Relaxed structures from a DFT study of the C vacancy at the C core of the basal 30° Shockley partial in SiC (P63mc)

They can include metastable forms and reference structures, such as a clean host or a free molecule. Learned potentials proposed many of the starting structures, and made any amorphous part.

The defect in the dipole's cell (C447Si448), relaxed in r2SCAN:
895
Lattice="19.1785 -20.1684 -0.681 18.2296 20.1684 0.7312 0 0 12.3107" pbc="T T T"
Si 20.817 -2.199 0.127
C 15.364 -0.333 0.055
Si 11.781 0.263 0.109
C 17.269 -17.957 0.193
Si 20.835 -17.333 0.198
C 20.897 -5.353 0.239
Si 19.105 -4.729 0.224
C 19.051 -2.834 0.151
C 24.432 -2.8 0.182
Si 15.48 -2.22 0.18
Si 26.208 -2.137 0.195
C 15.552 -15.434 0.285
C 20.887 -15.442 0.251
Si 19.113 -14.809 0.26
C 19.141 -12.913 0.29
C 24.499 -12.925 0.316
Si 15.584 -12.286 0.323
Si 20.926 -12.29 0.291
C 15.592 -10.401 0.321
C 20.932 -10.398 0.301
Si 17.369 -9.771 0.3
Si 22.714 -9.764 0.323
C 17.361 -7.878 0.281
C 22.707 -7.862 0.316
Si 15.581 -7.258 0.296
Si 20.919 -7.244 0.281
C 15.559 -5.373 0.265
Si 13.778 -4.749 0.307
Si 24.474 -4.697 0.276
C 13.73 -2.859 0.261
C 10.203 -0.471 0.338
C 13.805 -12.901 0.363
C 10.258 -10.385 0.425
C 26.288 -10.405 0.385
Si 12.036 -9.768 0.373
C 12.033 -7.884 0.353
Si 10.257 -7.267 0.412
Si 26.285 -7.213 0.392
C 10.254 -5.389 0.417
C 26.281 -5.301 0.358
Si 10.226 -2.253 0.435
Si 28.071 -9.771 0.451
C 28.067 -7.858 0.477
Si 8.48 -4.77 0.51
Si 29.895 -4.7 0.544
C 31.673 -5.352 0.598
C 8.477 -2.903 0.569
C 29.94 -2.802 0.604
C 3.221 -2.843 0.67
Si 5.001 -2.22 0.659
Si 31.753 -2.192 0.691
Si 8.65 0.26 0.735
C 5.082 -0.326 0.752
C 31.88 -0.297 0.838
Si 3.329 0.312 0.779
Si 35.421 0.321 0.84
Si 30.142 0.345 0.911
C 3.426 2.202 0.877
C 8.819 2.14 1.017
C 30.202 2.243 1.025
Si 7.042 2.797 0.953
Si 33.739 2.846 0.962
C 7.082 4.692 1.003
Si 5.3 5.341 0.969
Si 7.111 7.858 1.042
Si 28.48 2.973 1.141
Si 10.697 5.291 1.127
Si 32.017 5.376 1.069
C 10.689 7.207 1.126
C 28.49 4.83 1.162
Si 26.71 5.423 1.239
C 26.709 7.301 1.231
Si 12.472 7.848 1.205
Si 28.488 7.909 1.171
C 12.465 9.75 1.216
Si 24.928 10.406 1.226
C 24.931 12.289 1.221
Si 12.472 12.921 1.249
C 24.998 2.254 1.313
C 12.498 4.68 1.259
C 23.182 4.754 1.32
Si 16.076 5.346 1.323
Si 21.404 5.374 1.34
C 16.052 7.243 1.281
C 21.385 7.266 1.308
Si 17.827 7.875 1.302
Si 23.154 7.9 1.283
C 17.818 9.764 1.292
C 23.151 9.78 1.266
Si 14.248 10.387 1.262
Si 19.597 10.399 1.293
C 14.253 12.288 1.283
C 19.604 12.293 1.301
Si 17.828 12.914 1.31
Si 23.16 12.913 1.271
C 17.853 14.804 1.342
C 23.177 14.795 1.303
Si 16.081 15.437 1.341
Si 21.412 15.433 1.34
Si 25.073 0.353 1.434
C 14.346 2.187 1.42
C 19.705 2.215 1.423
Si 12.525 2.78 1.354
Si 17.916 2.835 1.42
Si 23.223 2.866 1.369
C 17.864 4.724 1.354
C 16.132 17.333 1.402
Si 17.922 17.964 1.421
C 23.342 -0.297 1.522
Si 19.801 0.32 1.524
C 18.003 19.859 1.499
C 18.05 -0.322 1.558
Si 14.469 0.292 1.598
C 19.931 -17.959 1.723
Si 18.166 -17.328 1.741
C 16.391 -2.846 1.719
C 21.73 -2.823 1.69
Si 18.147 -2.21 1.675
Si 23.501 -2.181 1.685
C 12.726 -0.357 1.691
C 18.215 -15.439 1.794
Si 16.446 -14.804 1.824
Si 21.789 -14.813 1.8
C 21.817 -12.914 1.83
Si 18.251 -12.289 1.834
C 18.26 -10.401 1.838
Si 20.039 -9.768 1.837
C 14.698 -7.883 1.844
C 20.031 -7.872 1.822
Si 18.248 -7.253 1.813
C 18.225 -5.365 1.775
C 23.582 -5.335 1.817
Si 16.441 -4.739 1.785
Si 21.782 -4.718 1.772
C 27.207 -2.722 1.815
Si 12.836 -2.234 1.807
C 16.47 -12.912 1.853
Si 12.924 -12.273 1.912
Si 23.605 -12.293 1.852
C 12.928 -10.395 1.904
C 23.61 -10.396 1.869
Si 14.704 -9.771 1.865
Si 25.394 -9.761 1.914
C 25.388 -7.849 1.92
Si 12.919 -7.268 1.881
Si 23.598 -7.231 1.86
C 12.904 -5.389 1.863
Si 27.191 -4.655 1.903
Si 9.366 -9.768 1.972
C 9.364 -7.89 1.957
Si 7.59 -7.272 2.023
Si 28.966 -7.226 2.034
Si 11.128 -4.766 1.953
C 11.094 -2.88 1.976
C 7.596 -5.399 2.051
C 28.976 -5.319 2.051
Si 5.837 -4.748 2.112
Si 7.644 -2.245 2.141
Si 29.052 -2.16 2.144
Si 32.581 -4.724 2.161
C 5.864 -2.857 2.178
C 32.632 -2.826 2.229
Si 2.348 -2.208 2.221
Si 34.432 -2.201 2.269
C 7.737 -0.354 2.264
C 2.422 -0.313 2.298
Si 0.668 0.319 2.319
Si 5.989 0.294 2.31
Si 27.635 0.551 2.347
C 34.521 -0.306 2.368
Si 32.762 0.33 2.404
Si 4.336 2.826 2.438
C 29.273 -0.293 2.455
C 6.108 2.184 2.456
C 32.845 2.22 2.497
C 4.389 4.718 2.492
Si 9.773 2.727 2.625
Si 31.092 2.862 2.566
C 9.79 4.647 2.632
C 31.125 4.752 2.614
Si 7.999 5.31 2.564
C 8.007 7.222 2.587
C 27.619 2.37 2.704
Si 29.37 5.421 2.693
C 29.376 7.299 2.702
Si 9.792 7.847 2.654
C 9.787 9.753 2.68
Si 11.57 10.389 2.746
Si 25.851 2.92 2.823
C 25.827 4.793 2.796
Si 13.396 5.326 2.797
Si 24.054 5.399 2.843
C 13.375 7.229 2.76
C 18.721 7.255 2.848
C 24.043 7.285 2.82
Si 15.154 7.864 2.809
Si 20.493 7.885 2.845
Si 25.818 7.908 2.776
C 15.144 9.757 2.806
C 20.486 9.771 2.83
C 25.816 9.783 2.758
Si 16.926 10.393 2.829
Si 22.263 10.404 2.81
C 11.57 12.298 2.773
C 16.932 12.29 2.844
C 22.269 12.293 2.812
Si 15.153 12.914 2.832
Si 20.496 12.916 2.841
C 11.603 2.131 2.888
C 22.356 2.231 2.927
Si 15.243 2.822 2.943
Si 20.576 2.848 2.948
C 15.192 4.712 2.865
C 20.527 4.736 2.89
Si 18.745 5.36 2.886
C 15.178 14.806 2.864
C 20.517 14.802 2.873
Si 18.75 15.436 2.891
C 18.795 17.33 2.949
C 26.053 -0.247 2.988
Si 22.445 0.336 3.041
C 17.042 2.206 2.971
C 15.427 -0.335 3.125
C 20.697 -0.311 3.084
Si 17.16 0.311 3.084
C 19.051 -2.834 3.23
Si 20.814 -2.199 3.207
Si 11.785 0.241 3.249
C 17.27 -17.956 3.271
Si 20.832 -17.331 3.276
C 20.885 -15.441 3.329
Si 19.112 -14.808 3.339
C 15.569 -5.379 3.341
C 20.897 -5.354 3.318
Si 19.105 -4.729 3.302
C 13.758 -2.874 3.325
C 24.448 -2.787 3.259
Si 15.501 -2.223 3.251
Si 26.236 -2.118 3.279
C 15.552 -15.433 3.363
C 13.806 -12.902 3.44
C 19.14 -12.913 3.368
C 24.499 -12.923 3.393
Si 15.585 -12.288 3.4
Si 20.924 -12.289 3.37
C 15.593 -10.404 3.398
C 20.932 -10.398 3.38
Si 12.037 -9.774 3.45
Si 17.37 -9.773 3.378
Si 22.714 -9.764 3.402
C 12.035 -7.894 3.43
C 17.365 -7.88 3.358
C 22.706 -7.863 3.394
Si 15.586 -7.263 3.372
Si 20.919 -7.245 3.36
C 26.283 -5.3 3.434
Si 13.79 -4.761 3.378
Si 24.479 -4.69 3.354
C 10.256 -10.386 3.503
C 26.288 -10.404 3.463
Si 28.071 -9.77 3.529
Si 10.253 -7.288 3.486
Si 26.286 -7.213 3.469
C 10.248 -5.423 3.494
C 28.067 -7.857 3.555
Si 8.479 -4.789 3.587
Si 29.894 -4.701 3.626
Si 10.236 -2.323 3.587
C 31.672 -5.352 3.676
C 8.475 -2.916 3.654
C 3.215 -2.844 3.746
C 29.936 -2.804 3.694
Si 4.99 -2.219 3.732
Si 31.748 -2.188 3.776
C 5.057 -0.324 3.819
Si 3.316 0.314 3.85
C 31.86 -0.293 3.934
Si 8.579 0.259 3.858
Si 35.423 0.321 3.918
Si 30.102 0.353 4.006
C 3.421 2.205 3.956
Si 7.031 2.803 4.029
Si 33.739 2.847 4.039
Si 5.297 5.344 4.046
C 10.214 -0.51 4.141
C 8.808 2.137 4.095
C 30.204 2.241 4.109
C 7.08 4.696 4.08
Si 32.018 5.376 4.146
Si 7.111 7.86 4.12
Si 28.474 2.929 4.228
C 28.486 4.805 4.244
Si 10.7 5.295 4.198
C 10.691 7.21 4.202
Si 28.486 7.91 4.249
C 12.503 4.684 4.326
Si 26.712 5.418 4.317
C 26.709 7.298 4.308
Si 12.473 7.849 4.283
C 12.465 9.751 4.294
C 23.15 9.778 4.343
Si 14.249 10.387 4.339
Si 24.927 10.403 4.305
C 24.93 12.284 4.301
Si 12.472 12.921 4.327
Si 23.159 12.91 4.348
C 24.998 2.263 4.388
Si 12.537 2.789 4.41
Si 23.223 2.867 4.444
C 17.865 4.725 4.434
C 23.182 4.755 4.397
Si 16.076 5.347 4.402
Si 21.404 5.374 4.417
C 16.052 7.244 4.36
C 21.384 7.266 4.386
Si 17.828 7.875 4.381
Si 23.154 7.899 4.361
C 17.818 9.764 4.37
Si 19.597 10.399 4.371
C 14.253 12.289 4.361
C 19.604 12.292 4.379
Si 17.828 12.914 4.388
C 17.853 14.804 4.42
C 23.173 14.793 4.379
Si 16.082 15.437 4.419
Si 21.409 15.432 4.417
Si 25.112 0.371 4.495
C 14.359 2.188 4.486
C 19.706 2.216 4.503
Si 17.918 2.836 4.5
C 16.133 17.333 4.48
Si 17.923 17.964 4.499
C 18.053 -0.32 4.648
C 23.361 -0.288 4.583
Si 14.541 0.294 4.642
Si 19.803 0.32 4.61
C 18.004 19.859 4.579
C 12.851 -0.372 4.715
C 19.932 -17.96 4.803
Si 18.166 -17.329 4.82
Si 21.784 -4.716 4.849
C 16.394 -2.846 4.801
C 21.733 -2.82 4.765
Si 18.15 -2.209 4.757
Si 23.505 -2.173 4.758
C 18.215 -15.439 4.873
Si 16.446 -14.805 4.903
Si 21.788 -14.811 4.878
C 16.47 -12.912 4.932
C 21.817 -12.914 4.907
Si 18.251 -12.29 4.913
Si 23.606 -12.295 4.931
C 18.26 -10.402 4.917
C 23.61 -10.397 4.948
Si 14.708 -9.777 4.942
Si 20.039 -9.769 4.916
C 14.708 -7.894 4.921
C 20.031 -7.873 4.901
Si 18.248 -7.253 4.891
Si 23.598 -7.231 4.936
C 12.931 -5.422 4.938
C 18.226 -5.365 4.854
C 23.583 -5.335 4.892
Si 16.442 -4.739 4.864
C 27.198 -2.732 4.896
Si 12.88 -2.264 4.862
Si 12.924 -12.273 4.99
C 12.929 -10.395 4.983
Si 25.394 -9.761 4.992
C 9.365 -7.891 5.041
C 25.389 -7.849 4.998
Si 12.932 -7.288 4.956
Si 11.158 -4.839 5.012
Si 27.189 -4.659 4.981
C 11.173 -3.011 5.013
Si 9.365 -9.769 5.053
Si 7.589 -7.275 5.102
Si 28.965 -7.227 5.112
C 7.591 -5.403 5.128
C 28.973 -5.323 5.13
Si 5.829 -4.754 5.188
Si 32.583 -4.725 5.238
Si 7.604 -2.25 5.205
Si 29.022 -2.148 5.223
C 5.844 -2.868 5.251
C 32.637 -2.829 5.305
Si 2.351 -2.208 5.301
Si 34.434 -2.202 5.346
C 7.614 -0.357 5.323
C 2.431 -0.313 5.385
C 34.528 -0.306 5.443
Si 0.671 0.318 5.402
Si 5.926 0.303 5.383
C 29.161 -0.262 5.516
Si 32.774 0.331 5.473
C 6.098 2.188 5.533
Si 4.331 2.832 5.515
C 32.848 2.221 5.574
Si 31.096 2.865 5.64
C 4.387 4.721 5.569
Si 8.002 5.308 5.638
Si 9.798 2.737 5.684
C 9.797 4.649 5.704
C 31.126 4.753 5.691
C 8.008 7.22 5.665
Si 9.793 7.846 5.732
C 27.591 2.374 5.777
Si 29.371 5.423 5.763
C 13.373 7.223 5.839
C 29.377 7.3 5.777
C 9.788 9.752 5.758
C 25.816 9.782 5.836
Si 11.57 10.389 5.824
C 10.248 -0.517 5.893
C 11.639 2.148 5.941
Si 25.837 2.93 5.898
C 15.189 4.71 5.944
C 25.822 4.8 5.876
Si 13.392 5.319 5.876
Si 24.051 5.402 5.921
C 18.721 7.255 5.927
C 24.042 7.286 5.898
Si 15.153 7.862 5.888
Si 20.494 7.885 5.923
Si 25.817 7.907 5.853
C 15.143 9.756 5.884
C 20.487 9.771 5.908
Si 16.925 10.392 5.907
Si 22.263 10.404 5.888
C 11.57 12.297 5.851
C 16.932 12.289 5.921
C 22.27 12.293 5.891
Si 15.153 12.913 5.909
Si 20.496 12.916 5.919
C 15.179 14.805 5.942
C 25.947 -0.284 6.044
C 22.36 2.231 6.005
Si 15.238 2.821 6.02
Si 20.578 2.847 6.027
C 20.528 4.736 5.969
Si 18.746 5.36 5.965
C 20.518 14.802 5.953
Si 18.75 15.436 5.969
C 18.796 17.331 6.029
Si 22.457 0.336 6.112
Si 27.589 0.555 6.14
C 17.037 2.205 6.051
C 15.408 -0.333 6.22
C 20.708 -0.311 6.164
Si 11.878 0.26 6.154
Si 17.153 0.311 6.174
C 19.053 -2.833 6.31
C 24.431 -2.8 6.338
Si 15.502 -2.222 6.334
Si 20.818 -2.199 6.285
C 17.269 -17.957 6.35
Si 20.835 -17.333 6.356
C 15.552 -15.434 6.442
C 20.888 -15.443 6.408
Si 19.113 -14.809 6.417
C 19.141 -12.914 6.447
Si 20.926 -12.291 6.448
C 17.364 -7.88 6.437
Si 15.585 -7.262 6.45
Si 20.919 -7.245 6.438
C 15.568 -5.378 6.421
C 20.898 -5.354 6.395
Si 19.107 -4.729 6.381
Si 24.473 -4.697 6.432
C 13.756 -2.871 6.409
Si 26.208 -2.137 6.35
C 13.805 -12.902 6.519
C 24.502 -12.93 6.471
Si 15.585 -12.287 6.48
C 15.593 -10.403 6.479
C 20.933 -10.399 6.458
C 26.288 -10.407 6.541
Si 12.037 -9.772 6.53
Si 17.37 -9.772 6.456
Si 22.715 -9.764 6.48
C 12.034 -7.891 6.509
C 22.707 -7.862 6.473
Si 26.285 -7.213 6.548
C 26.281 -5.301 6.513
Si 13.789 -4.761 6.455
Si 10.255 -2.317 6.472
C 10.257 -10.387 6.583
Si 28.071 -9.771 6.607
C 28.067 -7.858 6.633
Si 10.254 -7.284 6.57
C 10.252 -5.412 6.573
Si 8.482 -4.781 6.651
Si 29.895 -4.7 6.699
C 8.493 -2.905 6.694
C 31.673 -5.352 6.753
C 3.22 -2.844 6.828
C 29.94 -2.802 6.759
Si 4.999 -2.221 6.813
Si 31.753 -2.192 6.847
Si 8.679 0.246 6.76
C 5.08 -0.328 6.922
Si 3.327 0.312 6.944
C 31.88 -0.297 6.993
Si 35.42 0.321 6.997
C 3.427 2.201 7.036
Si 30.142 0.345 7.066
C 8.852 2.112 7.149
Si 7.052 2.784 7.096
Si 33.739 2.846 7.118
Si 5.304 5.335 7.122
C 30.202 2.243 7.181
C 7.091 4.681 7.154
Si 32.017 5.376 7.225
Si 7.112 7.856 7.198
Si 28.48 2.973 7.297
C 28.49 4.829 7.318
Si 10.697 5.289 7.278
C 10.689 7.205 7.282
Si 28.487 7.908 7.328
C 12.495 4.672 7.412
Si 26.71 5.423 7.395
C 16.052 7.243 7.438
C 26.708 7.3 7.386
Si 12.472 7.848 7.362
Si 23.154 7.899 7.439
C 12.464 9.749 7.372
C 17.818 9.764 7.448
C 23.151 9.779 7.422
Si 14.248 10.387 7.417
Si 19.597 10.399 7.448
Si 24.928 10.404 7.384
C 14.253 12.288 7.438
C 24.931 12.287 7.382
Si 12.472 12.921 7.404
Si 23.159 12.911 7.428
C 24.998 2.254 7.469
Si 12.526 2.773 7.489
Si 23.223 2.866 7.525
C 17.864 4.724 7.512
C 23.182 4.754 7.476
Si 16.075 5.346 7.481
Si 21.404 5.374 7.496
C 21.384 7.266 7.464
Si 17.828 7.875 7.459
C 19.604 12.292 7.457
Si 17.827 12.914 7.466
C 17.853 14.804 7.498
C 23.176 14.794 7.461
Si 16.081 15.437 7.497
Si 21.411 15.432 7.497
Si 25.073 0.353 7.59
C 14.342 2.185 7.567
C 19.704 2.216 7.581
Si 17.915 2.835 7.579
C 16.132 17.333 7.559
Si 17.921 17.963 7.578
C 18.052 -0.321 7.728
C 23.343 -0.297 7.679
Si 14.475 0.297 7.725
Si 19.803 0.32 7.688
C 18 19.859 7.658
C 21.73 -2.823 7.847
Si 18.149 -2.21 7.837
Si 23.501 -2.181 7.842
C 12.704 -0.365 7.776
C 19.932 -17.96 7.88
Si 18.167 -17.329 7.897
C 18.225 -5.364 7.932
Si 16.441 -4.738 7.943
Si 21.783 -4.718 7.928
C 16.391 -2.845 7.882
Si 12.851 -2.246 7.929
C 18.215 -15.439 7.95
Si 16.446 -14.805 7.98
Si 21.795 -14.818 7.956
C 16.471 -12.912 8.01
C 21.821 -12.919 7.985
Si 18.252 -12.29 7.99
Si 23.609 -12.299 8.008
C 18.26 -10.401 7.995
C 23.611 -10.4 8.025
Si 14.703 -9.769 8.02
Si 20.039 -9.768 7.993
C 14.696 -7.879 7.999
C 20.031 -7.872 7.979
Si 12.916 -7.264 8.034
Si 18.248 -7.252 7.969
Si 23.598 -7.231 8.016
C 12.9 -5.377 8.015
C 23.582 -5.335 7.973
C 27.207 -2.722 7.97
Si 12.924 -12.272 8.069
C 12.927 -10.394 8.061
Si 9.365 -9.767 8.131
Si 25.394 -9.763 8.07
C 9.365 -7.888 8.119
C 25.388 -7.85 8.075
Si 11.122 -4.761 8.089
Si 27.191 -4.655 8.058
C 11.089 -2.838 8.071
Si 7.593 -7.266 8.181
Si 28.966 -7.226 8.19
C 7.604 -5.384 8.208
C 28.976 -5.32 8.207
Si 5.84 -4.746 8.265
Si 32.581 -4.724 8.316
C 5.88 -2.854 8.326
Si 7.663 -2.253 8.267
Si 29.052 -2.16 8.3
C 32.632 -2.826 8.385
Si 2.35 -2.208 8.379
Si 34.431 -2.202 8.425
C 7.854 -0.371 8.377
C 2.422 -0.314 8.459
C 34.519 -0.306 8.524
Si 0.668 0.318 8.478
Si 6.038 0.285 8.452
Si 27.635 0.551 8.502
C 29.274 -0.293 8.61
Si 32.761 0.33 8.559
C 6.135 2.168 8.607
Si 4.349 2.816 8.591
C 4.399 4.708 8.646
C 32.844 2.22 8.652
Si 31.092 2.862 8.722
Si 8.004 5.299 8.717
C 8.009 7.213 8.743
Si 9.786 2.715 8.765
C 9.792 4.632 8.784
C 31.125 4.752 8.77
Si 29.37 5.421 8.849
Si 9.793 7.843 8.81
C 9.787 9.75 8.836
C 27.62 2.37 8.86
C 13.373 7.223 8.915
C 29.376 7.299 8.858
Si 25.818 7.908 8.932
C 25.817 9.783 8.915
Si 11.569 10.388 8.901
C 11.569 12.297 8.928
C 11.597 2.102 9.035
Si 25.852 2.92 8.979
C 15.187 4.708 9.02
C 20.527 4.736 9.047
C 25.828 4.793 8.952
Si 13.391 5.319 8.954
Si 18.745 5.36 9.043
Si 24.055 5.399 8.999
C 18.721 7.254 9.004
C 24.044 7.285 8.975
Si 15.153 7.861 8.965
Si 20.494 7.885 9
C 15.143 9.755 8.962
C 20.486 9.771 8.985
Si 16.925 10.392 8.985
Si 22.263 10.405 8.966
C 16.931 12.289 8.999
C 22.269 12.293 8.969
Si 15.152 12.913 8.987
Si 20.496 12.916 8.997
C 15.178 14.806 9.02
C 20.518 14.802 9.03
Si 18.75 15.436 9.047
C 26.054 -0.247 9.143
C 17.03 2.204 9.127
C 22.355 2.231 9.083
Si 15.231 2.819 9.101
Si 20.575 2.848 9.105
C 18.797 17.33 9.106
C 20.698 -0.311 9.244
Si 17.135 0.309 9.243
Si 22.445 0.336 9.198
C 15.376 -0.334 9.283
Si 11.802 0.21 9.304
C 17.269 -17.957 9.426
Si 20.838 -17.335 9.43
C 19.05 -2.834 9.389
C 24.449 -2.787 9.414
Si 15.485 -2.222 9.408
Si 20.814 -2.199 9.364
Si 26.236 -2.118 9.434
C 15.552 -15.433 9.518
C 20.889 -15.444 9.484
Si 19.114 -14.81 9.494
C 19.142 -12.914 9.524
C 24.505 -12.934 9.549
Si 20.927 -12.291 9.525
C 20.933 -10.4 9.535
Si 17.369 -9.77 9.533
C 17.36 -7.877 9.514
C 22.706 -7.864 9.55
Si 15.581 -7.257 9.528
Si 20.918 -7.245 9.516
C 15.559 -5.372 9.497
C 20.896 -5.354 9.474
Si 13.78 -4.748 9.535
Si 19.105 -4.729 9.459
Si 24.48 -4.69 9.509
C 13.731 -2.856 9.482
C 13.806 -12.901 9.596
Si 15.585 -12.285 9.556
C 15.591 -10.4 9.555
C 26.289 -10.408 9.618
Si 12.037 -9.767 9.606
Si 22.714 -9.765 9.557
C 12.033 -7.882 9.586
Si 10.256 -7.271 9.642
Si 26.286 -7.213 9.624
C 10.254 -5.392 9.644
C 26.283 -5.301 9.589
C 10.257 -10.383 9.66
Si 28.071 -9.772 9.684
C 28.067 -7.858 9.71
Si 8.493 -4.763 9.741
Si 10.259 -2.246 9.669
C 31.672 -5.353 9.831
Si 29.894 -4.701 9.782
C 8.499 -2.86 9.801
C 29.936 -2.804 9.849
C 3.226 -2.842 9.9
Si 5.007 -2.22 9.885
Si 31.748 -2.188 9.931
C 5.094 -0.326 9.961
Si 8.679 0.202 10.033
Si 3.336 0.311 9.999
C 31.859 -0.293 10.09
Si 35.422 0.321 10.074
C 3.432 2.2 10.109
Si 30.101 0.353 10.161
Si 7.054 2.766 10.185
Si 33.739 2.846 10.195
C 7.1 4.668 10.235
Si 5.308 5.328 10.202
C 8.876 2.08 10.251
C 30.204 2.241 10.265
Si 32.018 5.376 10.302
Si 7.113 7.855 10.276
Si 28.474 2.93 10.383
C 28.486 4.805 10.399
Si 10.695 5.286 10.358
C 10.689 7.203 10.357
Si 12.471 7.846 10.438
Si 28.487 7.912 10.405
C 12.464 9.748 10.449
C 24.998 2.263 10.543
C 12.494 4.671 10.479
Si 26.712 5.418 10.473
C 16.051 7.241 10.515
C 21.385 7.266 10.541
C 26.71 7.299 10.464
Si 17.827 7.874 10.536
Si 23.155 7.9 10.516
C 17.818 9.764 10.525
C 23.151 9.78 10.499
Si 14.248 10.386 10.495
Si 19.596 10.399 10.526
Si 24.928 10.406 10.46
C 14.253 12.288 10.516
C 19.603 12.292 10.535
C 24.932 12.29 10.457
Si 12.472 12.92 10.482
Si 17.827 12.914 10.543
Si 23.16 12.913 10.503
C 23.178 14.797 10.534
C 14.339 2.185 10.645
Si 12.521 2.774 10.586
Si 23.224 2.867 10.599
C 17.863 4.723 10.588
C 23.182 4.756 10.553
Si 16.074 5.344 10.558
Si 21.405 5.374 10.573
C 17.853 14.804 10.576
Si 16.081 15.437 10.574
Si 21.412 15.433 10.572
C 16.133 17.333 10.635
C 23.363 -0.288 10.739
Si 25.112 0.37 10.651
C 19.701 2.215 10.658
Si 17.911 2.834 10.656
Si 17.923 17.963 10.655
C 18.003 19.859 10.735
C 18.035 -0.322 10.801
Si 14.459 0.294 10.799
Si 19.793 0.319 10.763
C 21.734 -2.82 10.921
Si 18.14 -2.21 10.912
Si 23.506 -2.174 10.914
C 12.704 -0.363 10.875
C 19.934 -17.961 10.956
Si 18.168 -17.33 10.974
C 18.216 -15.44 11.027
Si 21.792 -14.814 11.033
Si 18.245 -7.252 11.047
C 18.221 -5.363 11.009
C 23.583 -5.335 11.047
Si 16.435 -4.736 11.021
Si 21.785 -4.717 11.004
C 16.379 -2.842 10.957
Si 12.845 -2.246 11.031
Si 16.446 -14.805 11.057
C 16.47 -12.911 11.087
C 21.819 -12.916 11.062
Si 12.924 -12.27 11.145
Si 18.252 -12.289 11.067
Si 23.608 -12.297 11.085
C 12.927 -10.391 11.138
C 18.259 -10.401 11.071
C 23.611 -10.399 11.102
Si 14.704 -9.769 11.098
Si 20.038 -9.768 11.07
Si 25.395 -9.762 11.147
C 14.698 -7.881 11.077
C 20.029 -7.872 11.056
Si 12.92 -7.265 11.114
Si 23.598 -7.231 11.091
C 12.907 -5.386 11.094
Si 27.189 -4.659 11.137
C 27.198 -2.732 11.051
Si 9.367 -9.762 11.207
C 9.368 -7.879 11.194
C 25.389 -7.849 11.152
Si 11.133 -4.771 11.168
C 11.114 -2.892 11.173
Si 7.592 -7.263 11.255
Si 28.965 -7.228 11.267
C 7.6 -5.384 11.28
C 28.973 -5.323 11.285
Si 5.834 -4.748 11.344
Si 32.583 -4.725 11.393
C 5.858 -2.862 11.406
Si 7.624 -2.24 11.385
Si 29.022 -2.148 11.379
C 32.637 -2.829 11.46
Si 2.356 -2.208 11.454
Si 34.434 -2.202 11.501
C 7.675 -0.359 11.488
C 2.439 -0.313 11.53
Si 5.958 0.297 11.529
C 34.527 -0.307 11.598
Si 0.676 0.317 11.553
Si 32.773 0.331 11.628
C 29.161 -0.262 11.672
C 6.112 2.18 11.688
C 32.848 2.221 11.729
Si 4.34 2.826 11.67
C 4.392 4.715 11.724
Si 31.096 2.865 11.796
C 31.126 4.753 11.846
Si 8.005 5.302 11.8
C 8.008 7.216 11.82
C 27.591 2.374 11.933
Si 9.805 2.72 11.874
C 9.794 4.641 11.864
Si 29.371 5.424 11.918
C 29.377 7.301 11.932
Si 9.793 7.843 11.888
C 9.787 9.751 11.913
C 25.822 4.8 12.031
Si 13.389 5.316 12.033
C 13.372 7.221 11.992
Si 15.152 7.861 12.042
Si 25.819 7.909 12.008
C 15.143 9.755 12.039
C 25.818 9.785 11.991
Si 11.569 10.388 11.979
Si 22.263 10.405 12.043
C 11.569 12.297 12.006
C 22.27 12.295 12.046
C 11.631 2.154 12.122
Si 25.837 2.93 12.053
C 15.186 4.707 12.098
C 20.528 4.736 12.123
Si 18.745 5.36 12.119
Si 24.051 5.403 12.076
C 18.722 7.254 12.081
C 24.043 7.288 12.053
Si 20.494 7.885 12.078
C 20.487 9.771 12.063
Si 16.925 10.392 12.062
C 16.932 12.289 12.077
Si 15.153 12.913 12.065
Si 20.496 12.916 12.074
C 15.179 14.805 12.097
C 20.519 14.804 12.106
Si 18.751 15.436 12.124
C 25.947 -0.284 12.199
C 17.029 2.204 12.205
C 22.359 2.231 12.159
Si 15.229 2.816 12.182
Si 20.577 2.847 12.181
C 18.799 17.331 12.182
C 20.705 -0.311 12.314
Si 17.126 0.309 12.321
Si 22.456 0.336 12.265
Si 27.589 0.555 12.296
